Relaxed structures: I4/mcm SrS2(112) on P-4m2 InGaP2(001) [zincblende (100)]

2 cells of SrS2(112) on 6 of InGaP2(001), with [11-1] along [110]; the film is strained by −2.1% and −2.2% in the plane and +1.6% along its normal. The learned potential PET-MAD placed the film on the substrate, for up to three pairs of terminations. DFT then relaxed up to 6 Å on each side of the interface, with the rest of the substrate held and the rest of the film rigid, and the same atoms of each slab alone.

The interface (24 Ga, 24 In, 48 P, 56 S and 28 Sr atoms), relaxed in r2SCAN+rVV10:
180
Lattice="3.9847 3.9847 0 -11.954 11.954 0 0 0 56" pbc="T T F"
Ga 1.993 1.992 7.189
Ga -1.991 5.976 7.189
Ga -5.976 9.961 7.189
P -1.99 3.791 7.275
P 1.992 4.178 7.275
P -5.975 7.776 7.275
P -1.993 8.162 7.275
P -9.96 11.761 7.275
P -5.978 12.147 7.275
In -0.001 3.982 8.916
In 3.984 3.983 8.914
In -3.985 7.967 8.916
In -0.001 7.968 8.914
In -7.97 11.951 8.916
In -3.985 11.952 8.914
P -0.002 1.989 10.474
P -3.987 5.973 10.474
P 0.003 5.975 10.475
P -7.972 9.958 10.474
P -3.982 9.96 10.475
P -7.967 13.944 10.475
Ga -1.992 1.992 11.771
Ga 1.992 1.992 11.771
Ga -5.977 5.977 11.771
Ga -1.992 5.977 11.771
Ga -9.962 9.962 11.771
Ga -5.977 9.962 11.771
P -1.992 3.985 13.078
P 1.992 3.985 13.078
P -5.977 7.969 13.078
P -1.992 7.969 13.078
P -9.962 11.954 13.078
P -5.977 11.954 13.078
In 0 0 14.626
In -3.985 3.985 14.626
In 0 3.985 14.626
In -7.969 7.969 14.626
In -3.985 7.969 14.626
In -7.969 11.954 14.626
P 0 1.992 16.174
P -3.985 5.977 16.174
P 0 5.977 16.174
P -7.969 9.962 16.174
P -3.985 9.962 16.174
P -7.969 13.946 16.174
Ga -1.992 1.992 17.481
Ga 1.992 1.992 17.481
Ga -5.977 5.977 17.481
Ga -1.992 5.977 17.481
Ga -9.962 9.962 17.481
Ga -5.977 9.962 17.481
P -1.992 3.985 18.787
P 1.992 3.985 18.787
P -5.977 7.969 18.787
P -1.992 7.969 18.787
P -9.962 11.954 18.787
P -5.977 11.954 18.787
In 0 0 20.335
In -3.985 3.985 20.335
In 0 3.985 20.335
In -7.969 7.969 20.335
In -3.985 7.969 20.335
In -7.969 11.954 20.335
P 0 1.992 21.883
P -3.985 5.977 21.883
P 0 5.977 21.883
P -7.969 9.962 21.883
P -3.985 9.962 21.883
P -7.969 13.946 21.883
Ga -1.992 1.992 23.19
Ga 1.992 1.992 23.19
Ga -5.977 5.977 23.19
Ga -1.992 5.977 23.19
Ga -9.962 9.962 23.19
Ga -5.977 9.962 23.19
P -2.046 3.977 24.453
P 2.072 3.977 24.509
P -6.019 7.965 24.493
P -1.965 7.977 24.462
P -9.977 11.948 24.532
P -5.961 11.97 24.515
In -0.011 3.936 25.887
In -3.974 7.948 25.941
In -3.998 4.022 26.058
In -7.971 8.049 26.12
In -7.964 11.973 26.061
In -7.936 15.879 26.185
P -0.3 5.891 27.467
P 0.086 2.087 27.632
P -4.146 9.886 27.553
P -3.795 6.048 27.651
P -7.713 10.068 27.721
P -8.081 13.844 27.805
Ga 1.869 6.024 28.06
Ga -5.982 6.012 28.187
Ga -5.869 13.821 28.492
S -4.911 11.907 29.993
Sr -1.863 5.873 30.295
S 1.216 5.994 30.264
Sr 1.393 2.896 30.415
Sr -4.864 9.005 30.463
S -6.001 6.117 30.625
Sr -7.757 11.934 30.559
S 0.06 0.191 30.7
S -0.632 8.526 30.698
S -10.43 10.678 30.772
S -7.746 8.99 31.39
S -1.47 3.097 31.487
S -3.56 7.181 32.658
S -9.47 13.167 32.764
S -5.238 9.952 33.449
Sr -0.422 1.244 33.531
S 0.804 4.02 33.497
Sr -3.436 4.259 33.501
S -0.68 5.518 33.509
Sr -6.467 7.2 33.508
S -6.699 11.463 33.488
Sr -9.43 10.224 33.564
S -2.467 8.221 34.137
S -8.386 14.226 34.221
S -2.269 2.426 35.677
S -8.246 8.403 35.677
S 0.525 0.737 36.395
Sr 1.761 3.474 36.397
S -3.982 5.208 36.395
Sr -1.232 6.451 36.394
S -5.452 6.714 36.395
Sr -4.216 9.451 36.397
S -9.959 11.185 36.395
Sr -7.209 12.428 36.394
S -1.187 3.514 37.111
S -7.164 9.491 37.111
S -3.022 7.649 38.581
S -8.999 13.627 38.581
Sr 0.007 1.713 39.298
S 1.242 4.455 39.3
Sr -2.977 4.713 39.302
S -0.228 5.961 39.299
Sr -5.97 7.69 39.298
S -4.736 10.432 39.3
Sr -8.954 10.69 39.302
S -6.205 11.938 39.299
S -1.94 8.738 40.016
S -7.917 14.715 40.016
S -1.783 2.912 41.486
S -7.76 8.889 41.486
S 1.011 1.223 42.204
Sr 2.247 3.96 42.206
S -3.496 5.694 42.204
Sr -0.746 6.937 42.203
S -4.966 7.2 42.204
Sr -3.731 9.937 42.206
S -9.473 11.671 42.204
Sr -6.723 12.914 42.203
S -0.701 4 42.92
S -6.678 9.977 42.92
S -2.551 8.124 44.362
S -8.528 14.101 44.362
Sr 0.507 2.205 45.117
S 1.748 4.965 45.1
Sr -2.494 5.203 45.114
S 0.264 6.445 45.1
Sr -5.47 8.182 45.117
S -4.229 10.941 45.1
Sr -8.472 11.18 45.114
S -5.713 12.422 45.1
S -1.47 9.201 45.815
S -7.447 15.178 45.815
S -1.225 3.47 47.356
S -7.202 9.447 47.356
Sr 2.657 4.424 47.918
Sr -0.274 7.349 47.917
Sr -3.32 10.401 47.918
Sr -6.251 13.326 47.917
S 1.461 1.67 48.008
S -3.029 6.157 48.002
S -4.516 7.647 48.008
S -9.006 12.133 48.002
S -0.15 4.543 48.817
S -6.127 10.521 48.817

The strained slab of I4/mcm SrS2(112) alone (56 S and 28 Sr atoms), relaxed in r2SCAN+rVV10:
84
Lattice="3.9847 3.9847 0 -11.954 11.954 0 0 0 33.6" pbc="T T F"
S 1.148 5.849 7.305
S -4.829 11.825 7.306
S 0.049 0.266 8.107
S -4.437 4.75 8.108
S -5.929 6.242 8.107
S -10.415 10.726 8.107
Sr 1.289 3.051 8.182
Sr -1.651 5.989 8.181
Sr -4.689 9.027 8.182
Sr -7.629 11.965 8.181
S -1.739 2.962 8.745
S -7.716 8.939 8.745
S -3.492 7.185 10.278
S -9.469 13.162 10.278
Sr -0.478 1.22 10.972
S 0.748 3.965 11.002
Sr -3.481 4.219 10.972
S -0.737 5.447 11.001
Sr -6.456 7.197 10.972
S -5.23 9.942 11.002
Sr -9.458 10.196 10.972
S -6.714 11.424 11.001
S -2.415 8.259 11.732
S -8.392 14.236 11.732
S -2.273 2.423 13.175
S -8.25 8.4 13.175
S 0.521 0.735 13.893
Sr 1.757 3.472 13.896
S -3.986 5.206 13.894
Sr -1.236 6.448 13.892
S -5.456 6.712 13.893
Sr -4.22 9.448 13.896
S -9.963 11.183 13.894
Sr -7.213 12.425 13.892
S -1.191 3.512 14.61
S -7.168 9.489 14.61
S -3.026 7.647 16.08
S -9.003 13.624 16.08
Sr 0.004 1.71 16.797
S 1.237 4.453 16.798
Sr -2.981 4.711 16.8
S -0.232 5.958 16.798
Sr -5.973 7.687 16.797
S -4.74 10.43 16.798
Sr -8.958 10.688 16.8
S -6.209 11.935 16.798
S -1.944 8.735 17.514
S -7.921 14.712 17.514
S -1.787 2.909 18.984
S -7.764 8.886 18.984
S 1.007 1.22 19.702
Sr 2.242 3.957 19.705
S -3.5 5.692 19.703
Sr -0.75 6.934 19.701
S -4.97 7.198 19.702
Sr -3.735 9.934 19.705
S -9.477 11.669 19.703
Sr -6.727 12.911 19.701
S -0.705 3.997 20.419
S -6.682 9.974 20.419
S -2.555 8.122 21.861
S -8.532 14.099 21.861
Sr 0.503 2.203 22.615
S 1.744 4.962 22.599
Sr -2.498 5.2 22.612
S 0.26 6.442 22.599
Sr -5.474 8.18 22.615
S -4.232 10.939 22.599
Sr -8.476 11.178 22.612
S -5.717 12.419 22.599
S -1.474 9.199 23.314
S -7.451 15.176 23.314
S -1.229 3.468 24.855
S -7.206 9.445 24.855
Sr 2.653 4.422 25.417
Sr -0.278 7.347 25.415
Sr -3.324 10.399 25.417
Sr -6.255 13.324 25.415
S 1.457 1.668 25.507
S -3.033 6.154 25.501
S -4.52 7.645 25.507
S -9.01 12.131 25.501
S -0.154 4.541 26.315
S -6.131 10.518 26.315

The interface (24 Ga, 24 In, 48 P, 56 S and 28 Sr atoms), relaxed in r2SCAN+rVV10:
180
Lattice="3.9847 3.9847 0 -11.954 11.954 0 0 0 56" pbc="T T F"
In -0.005 0.008 7.189
In -3.99 3.993 7.189
In -7.974 7.977 7.189
P -0.003 2.363 7.526
P -0.003 5.621 7.526
P -3.988 6.348 7.526
P -3.988 9.605 7.526
P -7.972 10.333 7.526
P -7.972 13.59 7.526
Ga 1.988 1.993 8.918
Ga -1.997 5.978 8.918
Ga 1.987 5.978 8.917
Ga -5.981 9.963 8.918
Ga -1.998 9.963 8.917
Ga -5.983 13.947 8.917
P -2.006 3.985 10.249
P 2.007 3.985 10.25
P -5.991 7.969 10.249
P -1.978 7.97 10.25
P -9.975 11.954 10.249
P -5.963 11.954 10.25
In 0 0 11.796
In -3.985 3.985 11.796
In 0 3.985 11.796
In -7.969 7.969 11.796
In -3.985 7.969 11.796
In -7.969 11.954 11.796
P 0 1.992 13.345
P -3.985 5.977 13.345
P 0 5.977 13.345
P -7.969 9.962 13.345
P -3.985 9.962 13.345
P -7.969 13.946 13.345
Ga -1.992 1.992 14.651
Ga 1.992 1.992 14.651
Ga -5.977 5.977 14.651
Ga -1.992 5.977 14.651
Ga -9.962 9.962 14.651
Ga -5.977 9.962 14.651
P -1.992 3.985 15.957
P 1.992 3.985 15.957
P -5.977 7.969 15.957
P -1.992 7.969 15.957
P -9.962 11.954 15.957
P -5.977 11.954 15.957
In 0 0 17.506
In -3.985 3.985 17.506
In 0 3.985 17.506
In -7.969 7.969 17.506
In -3.985 7.969 17.506
In -7.969 11.954 17.506
P 0 1.992 19.054
P -3.985 5.977 19.054
P 0 5.977 19.054
P -7.969 9.962 19.054
P -3.985 9.962 19.054
P -7.969 13.946 19.054
Ga -1.992 1.992 20.36
Ga 1.992 1.992 20.36
Ga -5.977 5.977 20.36
Ga -1.992 5.977 20.36
Ga -9.962 9.962 20.36
Ga -5.977 9.962 20.36
P -1.992 3.985 21.667
P 1.992 3.985 21.667
P -5.977 7.969 21.667
P -1.992 7.969 21.667
P -9.962 11.954 21.667
P -5.977 11.954 21.667
In 0 0 23.215
In -3.985 3.985 23.215
In 0 3.985 23.215
In -7.969 7.969 23.215
In -3.985 7.969 23.215
In -7.969 11.954 23.215
P -3.978 5.997 24.737
P -0.044 5.952 24.733
P 0.051 2.005 24.77
P -4.017 9.943 24.771
P -7.949 9.987 24.779
P -7.975 13.929 24.786
Ga 1.982 5.952 25.968
Ga -1.988 9.956 26.015
Ga -2.018 5.979 26.084
Ga -9.95 9.978 26.087
Ga -5.982 10.009 26.157
Ga -9.931 13.908 26.175
P -2.393 3.9 27.318
P 2.303 4.075 27.443
P -6.301 7.875 27.416
P -1.667 8.018 27.424
P -10.261 11.879 27.542
P -5.621 12.068 27.504
In -0.05 4.011 27.93
In -3.986 7.967 28.106
In -7.924 11.905 28.295
S -7.016 9.982 29.98
Sr -0.045 7.931 30.24
S -0.97 4.119 30.273
Sr -0.853 0.995 30.468
Sr -6.966 7.127 30.47
S -2.835 6.624 30.622
Sr -9.875 10.086 30.572
S 1.795 2.269 30.657
S -4.145 8.276 30.717
S -8.608 12.839 30.754
S -5.897 11.105 31.356
S 0.295 5.213 31.526
S -1.732 9.289 32.646
S -7.637 15.247 32.75
S -7.378 8.082 33.441
S -1.363 2.124 33.497
Sr 1.385 3.339 33.535
S -2.846 3.623 33.513
Sr -1.632 6.364 33.5
Sr -4.627 9.322 33.534
S -8.855 9.578 33.472
Sr -7.606 12.323 33.558
S -4.619 6.337 34.128
S -10.558 12.345 34.206
S -0.45 4.532 35.674
S -6.427 10.509 35.674
Sr -0.41 1.585 36.391
S 2.332 2.819 36.392
Sr -3.387 4.577 36.395
S -2.139 7.326 36.392
Sr -6.387 7.562 36.391
S -3.645 8.796 36.392
Sr -9.364 10.554 36.395
S -8.116 13.303 36.392
S 0.638 5.614 37.109
S -5.339 11.591 37.109
S -5.188 5.771 38.579
S -11.165 11.748 38.579
S -0.9 2.588 39.297
Sr 1.837 3.824 39.299
S -2.406 4.058 39.297
Sr -1.163 6.808 39.296
S -6.877 8.565 39.297
Sr -4.14 9.801 39.299
S -8.383 10.035 39.297
Sr -7.14 12.785 39.296
S -4.1 6.853 40.013
S -10.077 12.83 40.013
S 0.036 5.018 41.483
S -5.941 10.995 41.483
Sr 0.076 2.071 42.2
S 2.818 3.305 42.202
Sr -2.901 5.063 42.204
S -1.653 7.812 42.201
Sr -5.901 8.047 42.2
S -3.159 9.281 42.202
Sr -8.878 11.04 42.204
S -7.63 13.789 42.201
S 1.124 6.1 42.918
S -4.853 12.077 42.918
S -4.713 6.243 44.36
S -10.69 12.22 44.36
S -0.416 3.081 45.098
Sr 2.327 4.306 45.111
S -1.896 4.565 45.098
Sr -0.671 7.308 45.114
S -6.393 9.057 45.098
Sr -3.65 10.283 45.111
S -7.873 10.542 45.098
Sr -6.648 13.285 45.114
S -3.636 7.324 45.813
S -9.613 13.301 45.813
S 0.595 5.576 47.353
S -5.382 11.553 47.353
Sr 0.489 2.543 47.914
Sr -2.437 5.473 47.916
Sr -5.488 8.52 47.914
Sr -8.414 11.45 47.916
S 3.281 3.772 48
S -1.206 8.262 48.006
S -2.696 9.749 48
S -7.182 14.239 48.006
S -2.317 2.666 48.814
S -8.294 8.643 48.814
